Relaxed structures from a DFT study of Sb on Si's site at the 90° Shockley partial in Si (Fd-3m)

They can include metastable forms and reference structures, such as a clean host or a free molecule. Learned potentials proposed many of the starting structures, and made any amorphous part.

The defect in the dipole's cell (SbSi575, charge -1), relaxed in r2SCAN:
576
Lattice="18.8433 -18.9121 -0.0004 21.0148 18.9121 -0.0003 0 0 15.3992" pbc="T T T"
Si 16.462 -12.99 0.038
Si 23.086 -12.989 0.043
Si 18.675 -12.201 0.034
Si 25.257 -12.153 0.039
Si 11.929 -9.854 0.028
Si 7.474 -6.657 0.049
Si 9.704 -5.789 0.045
Si 30.721 5.79 0.037
Si 32.952 6.659 0.041
Si 26.252 9.064 0.001
Si 21.784 9.854 -0.001
Si 28.494 9.857 0.029
Si 15.173 12.169 0.024
Si 21.754 12.213 0.034
Si 17.346 13.003 0.033
Si 23.969 13.001 0.044
Si 21.012 -16.15 0.092
Si 16.563 -15.349 0.074
Si 9.694 -3.373 0.067
Si 31.814 -2.908 0.095
Si 5.07 -2.748 0.102
Si 37.976 -0.388 0.149
Si 35.369 2.758 0.082
Si 8.647 2.9 0.129
Si 30.738 3.374 0.052
Si 4.344 3.57 0.097
Si 17.252 15.355 0.078
Si 23.874 15.36 0.083
Si 19.429 16.163 0.083
Si 4.746 -0.391 0.249
Si 2.493 0.405 0.173
Si 35.73 0.406 0.192
Si 31.437 -0.616 0.429
Si 9.089 0.622 0.531
Si 29.205 -0.663 1.356
Si 11.355 0.631 1.428
Si 15.731 -0.396 1.7
Si 24.641 0.409 1.724
Si 26.447 -3.564 1.822
Si 13.145 -3.475 1.826
Si 19.894 -3.542 1.838
Si 28.677 -2.904 1.794
Si 15.443 -2.742 1.825
Si 22.13 -2.737 1.834
Si 22.384 -0.384 1.778
Si 17.989 0.397 1.768
Si 18.277 2.745 1.826
Si 24.969 2.754 1.847
Si 11.773 2.912 1.788
Si 27.268 3.506 1.827
Si 13.987 3.599 1.809
Si 20.513 3.552 1.841
Si 14.051 5.937 1.848
Si 15.295 -9.841 1.926
Si 21.95 -9.84 1.921
Si 28.522 -9.79 1.872
Si 17.526 -9.056 1.917
Si 24.146 -9.03 1.913
Si 30.74 -6.776 1.871
Si 17.557 -6.693 1.878
Si 24.17 -6.685 1.877
Si 13.083 -5.856 1.879
Si 19.789 -5.901 1.874
Si 26.377 -5.908 1.86
Si 20.626 5.912 1.875
Si 27.334 5.881 1.882
Si 16.257 6.706 1.87
Si 22.859 6.703 1.886
Si 9.687 6.805 1.865
Si 16.281 9.049 1.906
Si 22.896 9.066 1.92
Si 11.905 9.819 1.873
Si 18.477 9.856 1.917
Si 25.128 9.85 1.931
Si 17.702 -16.141 2.007
Si 19.898 -15.348 2.008
Si 13.098 -13.021 1.97
Si 19.791 -12.992 1.965
Si 15.323 -12.211 1.958
Si 21.988 -12.195 1.962
Si 10.815 -9.027 1.955
Si 10.826 -6.622 1.958
Si 32.926 -5.983 1.957
Si 6.318 -5.887 1.979
Si 32.879 -3.657 2.018
Si 6.246 -3.514 2.016
Si 35.006 -2.754 2.01
Si 8.466 -2.649 2.028
Si 31.974 2.65 2
Si 5.441 2.771 2.033
Si 34.19 3.52 1.997
Si 7.568 3.665 2.041
Si 7.509 5.997 1.97
Si 29.601 6.629 1.952
Si 29.61 9.033 1.955
Si 18.443 12.21 1.955
Si 25.105 12.22 1.965
Si 20.641 13.005 1.964
Si 20.541 15.361 2.003
Si 22.737 16.154 2.014
Si 1.428 -0.396 2.09
Si 34.681 -0.399 2.136
Si 39.042 0.413 2.073
Si 5.809 0.423 2.202
Si 32.413 0.318 2.307
Si 8.087 -0.31 2.389
Si 12.367 -0.304 3.423
Sb 28.038 0.286 3.523
Si 14.658 0.406 3.599
Si 12.021 -2.647 3.743
Si 19.064 -0.398 3.7
Si 25.532 -0.443 3.691
Si 21.314 0.411 3.711
Si 14.992 2.75 3.725
Si 10.772 3.762 3.738
Si 18.636 -9.846 3.847
Si 25.229 -9.817 3.843
Si 20.849 -9.053 3.841
Si 14.171 -9.048 3.847
Si 27.424 -9.037 3.8
Si 14.197 -6.668 3.809
Si 20.875 -6.698 3.804
Si 27.429 -6.715 3.789
Si 29.647 -6.03 3.787
Si 16.45 -5.902 3.799
Si 23.087 -5.901 3.799
Si 29.667 -3.72 3.764
Si 23.176 -3.55 3.767
Si 16.547 -3.54 3.756
Si 18.807 -2.751 3.759
Si 25.397 -2.784 3.754
Si 21.597 2.761 3.764
Si 28.417 2.838 3.784
Si 17.214 3.541 3.753
Si 23.859 3.552 3.771
Si 17.321 5.897 3.79
Si 23.966 5.915 3.807
Si 10.779 6.067 3.778
Si 12.998 6.744 3.777
Si 19.535 6.702 3.803
Si 26.221 6.68 3.819
Si 13.003 9.064 3.797
Si 19.57 9.06 3.838
Si 15.201 9.837 3.836
Si 21.785 9.853 3.849
Si 21.011 -16.15 3.943
Si 16.561 -15.35 3.925
Si 16.46 -12.992 3.889
Si 23.086 -12.988 3.893
Si 18.673 -12.204 3.884
Si 25.257 -12.152 3.889
Si 11.933 -9.847 3.878
Si 7.474 -6.657 3.899
Si 9.704 -5.79 3.895
Si 9.694 -3.373 3.917
Si 31.805 -2.875 3.946
Si 35.367 2.757 3.934
Si 30.773 3.402 3.906
Si 4.343 3.571 3.947
Si 30.73 5.81 3.89
Si 32.961 6.669 3.891
Si 26.252 9.06 3.853
Si 28.494 9.855 3.88
Si 15.172 12.17 3.88
Si 21.754 12.213 3.885
Si 17.345 13.004 3.884
Si 23.969 13.001 3.895
Si 17.251 15.356 3.93
Si 23.874 15.36 3.934
Si 19.428 16.163 3.934
Si 5.07 -2.747 3.953
Si 37.979 -0.388 4.001
Si 2.491 0.405 4.027
Si 35.735 0.407 4.046
Si 8.646 2.9 3.979
Si 4.745 -0.391 4.102
Si 31.384 -0.588 4.264
Si 9.09 0.622 4.38
Si 11.356 0.63 5.277
Si 15.732 -0.396 5.549
Si 29.237 -0.623 5.59
Si 17.991 0.395 5.619
Si 24.589 0.42 5.645
Si 11.774 2.912 5.637
Si 28.522 -9.79 5.721
Si 30.739 -6.779 5.719
Si 17.555 -6.694 5.729
Si 24.165 -6.69 5.73
Si 13.082 -5.856 5.729
Si 19.786 -5.902 5.726
Si 26.37 -5.915 5.712
Si 26.439 -3.574 5.691
Si 13.145 -3.475 5.676
Si 19.889 -3.543 5.691
Si 28.658 -2.89 5.679
Si 15.443 -2.743 5.675
Si 22.123 -2.737 5.691
Si 22.351 -0.382 5.652
Si 18.278 2.744 5.675
Si 24.953 2.759 5.696
Si 27.253 3.511 5.73
Si 13.988 3.598 5.658
Si 20.513 3.552 5.692
Si 14.052 5.937 5.697
Si 20.626 5.911 5.725
Si 16.258 6.705 5.72
Si 22.859 6.703 5.737
Si 9.687 6.805 5.714
Si 11.906 9.817 5.719
Si 13.096 -13.022 5.822
Si 19.789 -12.994 5.816
Si 15.321 -12.212 5.809
Si 21.985 -12.197 5.812
Si 15.294 -9.842 5.776
Si 21.947 -9.843 5.771
Si 17.525 -9.057 5.768
Si 10.814 -9.029 5.806
Si 24.143 -9.034 5.764
Si 10.825 -6.624 5.808
Si 32.92 -5.971 5.807
Si 6.319 -5.887 5.829
Si 34.187 3.518 5.849
Si 27.328 5.884 5.751
Si 7.509 5.997 5.82
Si 29.597 6.626 5.808
Si 16.281 9.049 5.757
Si 29.609 9.031 5.807
Si 22.896 9.066 5.77
Si 18.477 9.856 5.767
Si 25.128 9.85 5.782
Si 18.442 12.211 5.805
Si 25.106 12.22 5.815
Si 20.64 13.005 5.815
Si 17.699 -16.142 5.859
Si 19.895 -15.35 5.859
Si 32.864 -3.642 5.867
Si 6.247 -3.514 5.866
Si 34.997 -2.751 5.86
Si 8.466 -2.649 5.878
Si 1.423 -0.397 5.945
Si 39.033 0.411 5.931
Si 31.973 2.649 5.862
Si 5.441 2.771 5.883
Si 7.568 3.665 5.891
Si 20.539 15.361 5.855
Si 22.736 16.154 5.866
Si 34.668 -0.398 5.983
Si 32.399 0.311 6.138
Si 5.81 0.423 6.052
Si 8.088 -0.31 6.238
Si 12.369 -0.304 7.273
Si 27.955 0.319 7.377
Si 14.66 0.405 7.449
Si 25.69 -0.387 7.525
Si 27.42 -9.047 7.649
Si 27.423 -6.728 7.638
Si 29.644 -6.06 7.64
Si 16.447 -5.906 7.649
Si 23.093 -5.886 7.65
Si 29.653 -3.761 7.615
Si 16.543 -3.543 7.608
Si 23.192 -3.531 7.618
Si 18.802 -2.753 7.613
Si 25.41 -2.736 7.604
Si 12.022 -2.647 7.593
Si 19.049 -0.4 7.56
Si 21.291 0.412 7.58
Si 14.993 2.749 7.575
Si 28.379 2.653 7.627
Si 21.594 2.762 7.618
Si 17.214 3.539 7.603
Si 23.855 3.553 7.628
Si 10.773 3.762 7.587
Si 17.322 5.895 7.64
Si 10.78 6.067 7.627
Si 12.998 6.744 7.626
Si 13.003 9.064 7.646
Si 16.458 -12.992 7.739
Si 23.084 -12.991 7.743
Si 18.672 -12.203 7.735
Si 25.255 -12.156 7.739
Si 11.927 -9.858 7.728
Si 18.638 -9.844 7.698
Si 25.225 -9.823 7.693
Si 14.165 -9.054 7.697
Si 20.851 -9.049 7.691
Si 7.474 -6.657 7.749
Si 14.193 -6.673 7.659
Si 20.88 -6.691 7.655
Si 9.705 -5.789 7.745
Si 30.722 3.362 7.75
Si 30.714 5.78 7.739
Si 23.963 5.915 7.66
Si 19.536 6.701 7.654
Si 26.216 6.689 7.678
Si 32.946 6.653 7.741
Si 19.57 9.059 7.687
Si 26.25 9.065 7.707
Si 15.2 9.839 7.685
Si 21.785 9.853 7.699
Si 28.493 9.856 7.732
Si 15.168 12.174 7.726
Si 21.755 12.213 7.734
Si 17.343 13.006 7.734
Si 23.97 13 7.745
Si 21.01 -16.151 7.793
Si 16.558 -15.352 7.776
Si 9.695 -3.373 7.767
Si 31.773 -2.87 7.792
Si 5.07 -2.748 7.803
Si 35.363 2.755 7.786
Si 8.647 2.9 7.828
Si 4.342 3.569 7.797
Si 17.246 15.359 7.778
Si 23.874 15.36 7.784
Si 19.424 16.164 7.785
Si 37.961 -0.39 7.86
Si 2.492 0.404 7.878
Si 35.706 0.4 7.906
Si 4.746 -0.391 7.952
Si 31.271 -0.586 8.071
Si 9.091 0.622 8.229
Si 11.356 0.631 9.127
Si 29.042 -0.586 9.205
Si 15.728 -0.396 9.403
Si 26.433 -3.58 9.529
Si 13.143 -3.476 9.527
Si 19.891 -3.543 9.541
Si 28.644 -2.88 9.502
Si 15.442 -2.743 9.526
Si 22.124 -2.735 9.539
Si 22.374 -0.383 9.496
Si 17.984 0.396 9.477
Si 24.623 0.409 9.46
Si 18.276 2.745 9.528
Si 24.958 2.751 9.546
Si 11.774 2.913 9.487
Si 13.988 3.597 9.508
Si 20.511 3.552 9.545
Si 14.052 5.936 9.546
Si 15.292 -9.845 9.626
Si 21.947 -9.844 9.621
Si 28.521 -9.794 9.571
Si 17.523 -9.058 9.617
Si 24.141 -9.035 9.613
Si 30.741 -6.789 9.571
Si 17.555 -6.695 9.579
Si 24.162 -6.691 9.578
Si 13.081 -5.857 9.579
Si 19.787 -5.902 9.575
Si 26.366 -5.919 9.559
Si 27.26 3.485 9.551
Si 20.625 5.911 9.577
Si 27.331 5.864 9.593
Si 16.258 6.704 9.568
Si 22.858 6.703 9.589
Si 9.687 6.802 9.564
Si 16.282 9.047 9.603
Si 22.895 9.066 9.621
Si 11.907 9.808 9.572
Si 18.477 9.856 9.616
Si 25.127 9.852 9.635
Si 17.699 -16.143 9.709
Si 19.895 -15.349 9.71
Si 13.089 -13.028 9.67
Si 19.789 -12.994 9.666
Si 15.316 -12.216 9.658
Si 21.985 -12.198 9.662
Si 10.812 -9.031 9.655
Si 10.825 -6.625 9.658
Si 32.916 -5.969 9.653
Si 6.319 -5.887 9.679
Si 32.855 -3.636 9.706
Si 6.247 -3.514 9.715
Si 34.99 -2.753 9.708
Si 8.467 -2.649 9.727
Si 31.952 2.641 9.702
Si 5.441 2.77 9.732
Si 34.174 3.511 9.697
Si 7.568 3.664 9.74
Si 7.509 5.995 9.67
Si 29.594 6.62 9.654
Si 29.608 9.026 9.656
Si 18.442 12.21 9.652
Si 25.105 12.222 9.666
Si 20.641 13.005 9.663
Si 20.54 15.36 9.702
Si 22.736 16.154 9.714
Si 1.422 -0.397 9.794
Si 34.612 -0.406 9.837
Si 39.032 0.411 9.779
Si 5.813 0.423 9.901
Si 32.308 0.288 9.967
Si 8.09 -0.31 10.088
Si 12.365 -0.304 11.124
Si 28.002 0.31 11.17
Si 14.654 0.406 11.301
Si 29.649 -3.741 11.443
Si 25.418 -2.735 11.446
Si 12.021 -2.647 11.443
Si 19.062 -0.399 11.408
Si 25.719 -0.388 11.353
Si 21.311 0.411 11.424
Si 14.991 2.75 11.426
Si 10.772 3.761 11.437
Si 18.638 -9.844 11.547
Si 25.227 -9.821 11.542
Si 14.166 -9.053 11.547
Si 20.852 -9.049 11.541
Si 27.423 -9.045 11.499
Si 14.194 -6.672 11.509
Si 20.882 -6.69 11.504
Si 27.425 -6.725 11.485
Si 29.643 -6.046 11.481
Si 16.448 -5.905 11.499
Si 23.095 -5.885 11.498
Si 16.545 -3.541 11.458
Si 23.198 -3.529 11.465
Si 18.805 -2.751 11.462
Si 28.386 2.65 11.463
Si 21.598 2.761 11.468
Si 17.213 3.541 11.454
Si 23.86 3.55 11.474
Si 17.32 5.897 11.49
Si 23.965 5.912 11.509
Si 10.78 6.066 11.477
Si 12.999 6.739 11.477
Si 19.534 6.702 11.504
Si 26.22 6.677 11.52
Si 13.005 9.058 11.496
Si 19.569 9.06 11.537
Si 15.201 9.836 11.531
Si 21.784 9.853 11.549
Si 21.013 -16.151 11.642
Si 16.556 -15.351 11.625
Si 16.457 -12.992 11.588
Si 23.086 -12.99 11.593
Si 18.672 -12.203 11.584
Si 25.257 -12.155 11.588
Si 11.927 -9.856 11.578
Si 7.474 -6.659 11.598
Si 9.704 -5.791 11.595
Si 9.694 -3.374 11.616
Si 31.78 -2.88 11.649
Si 35.36 2.755 11.632
Si 30.725 3.366 11.599
Si 4.344 3.57 11.646
Si 30.716 5.783 11.588
Si 32.947 6.656 11.591
Si 26.252 9.058 11.554
Si 28.493 9.854 11.58
Si 15.172 12.169 11.568
Si 21.754 12.213 11.584
Si 17.344 13.005 11.581
Si 23.969 13.002 11.594
Si 17.248 15.357 11.623
Si 23.874 15.361 11.633
Si 19.425 16.163 11.632
Si 5.071 -2.747 11.652
Si 37.955 -0.39 11.701
Si 2.495 0.405 11.724
Si 35.697 0.4 11.74
Si 8.647 2.9 11.678
Si 4.748 -0.391 11.8
Si 31.318 -0.597 11.989
Si 9.09 0.622 12.08
Si 29.069 -0.599 13.005
Si 11.355 0.631 12.978
Si 28.656 -2.886 13.348
Si 15.728 -0.396 13.25
Si 22.397 -0.382 13.341
Si 17.985 0.397 13.321
Si 24.657 0.407 13.3
Si 11.773 2.913 13.337
Si 28.522 -9.792 13.421
Si 30.743 -6.787 13.41
Si 17.557 -6.693 13.429
Si 24.166 -6.689 13.426
Si 13.081 -5.857 13.429
Si 19.79 -5.9 13.425
Si 26.372 -5.916 13.407
Si 26.441 -3.577 13.373
Si 13.143 -3.476 13.376
Si 19.896 -3.541 13.39
Si 15.442 -2.743 13.375
Si 22.131 -2.733 13.386
Si 18.277 2.745 13.377
Si 24.966 2.751 13.394
Si 27.269 3.481 13.395
Si 13.987 3.598 13.359
Si 20.513 3.552 13.393
Si 14.051 5.937 13.399
Si 20.625 5.911 13.425
Si 27.335 5.861 13.439
Si 16.257 6.706 13.419
Si 22.859 6.702 13.437
Si 9.687 6.804 13.414
Si 11.907 9.81 13.417
Si 13.094 -13.021 13.519
Si 19.79 -12.993 13.515
Si 15.32 -12.212 13.508
Si 21.986 -12.196 13.511
Si 15.294 -9.841 13.476
Si 21.949 -9.842 13.47
Si 17.525 -9.056 13.467
Si 10.813 -9.03 13.504
Si 24.144 -9.033 13.463
Si 10.825 -6.625 13.508
Si 32.924 -5.984 13.498
Si 6.318 -5.887 13.528
Si 34.185 3.52 13.548
Si 7.509 5.996 13.519
Si 29.596 6.623 13.503
Si 16.281 9.049 13.453
Si 29.608 9.028 13.505
Si 22.896 9.065 13.47
Si 18.477 9.857 13.466
Si 25.127 9.852 13.48
Si 18.442 12.211 13.502
Si 25.105 12.222 13.514
Si 20.641 13.005 13.512
Si 17.701 -16.142 13.556
Si 19.896 -15.349 13.557
Si 32.874 -3.656 13.55
Si 6.247 -3.514 13.565
Si 35.001 -2.758 13.558
Si 8.466 -2.649 13.577
Si 1.424 -0.397 13.638
Si 39.035 0.412 13.619
Si 31.965 2.654 13.553
Si 5.442 2.77 13.582
Si 7.568 3.664 13.59
Si 20.54 15.361 13.551
Si 22.737 16.154 13.563
Si 34.654 -0.406 13.691
Si 32.377 0.315 13.836
Si 5.812 0.423 13.751
Si 8.089 -0.311 13.938
Si 12.366 -0.304 14.973
Si 28.055 0.312 15.002
Si 14.656 0.406 15.15
Si 25.756 -0.393 15.197
Si 27.424 -9.041 15.349
Si 27.429 -6.719 15.335
Si 29.653 -6.052 15.327
Si 16.448 -5.904 15.348
Si 23.099 -5.883 15.347
Si 29.672 -3.749 15.285
Si 16.545 -3.541 15.306
Si 23.203 -3.527 15.313
Si 18.804 -2.752 15.309
Si 25.426 -2.735 15.291
Si 12.021 -2.647 15.292
Si 19.06 -0.399 15.251
Si 21.309 0.411 15.259
Si 14.992 2.749 15.276
Si 28.404 2.655 15.31
Si 21.6 2.761 15.315
Si 17.213 3.541 15.303
Si 23.865 3.548 15.322
Si 10.772 3.762 15.288
Si 17.32 5.898 15.34
Si 10.779 6.067 15.328
Si 12.997 6.746 15.328
Si 13.002 9.066 15.347
Si 18.64 -9.842 15.396
Si 25.228 -9.819 15.392
Si 14.168 -9.051 15.396
Si 20.854 -9.047 15.39
Si 14.195 -6.671 15.358
Si 20.885 -6.688 15.354
Si 23.967 5.912 15.358
Si 19.535 6.702 15.353
Si 26.22 6.686 15.361
Si 19.569 9.06 15.387
Si 15.201 9.836 15.383
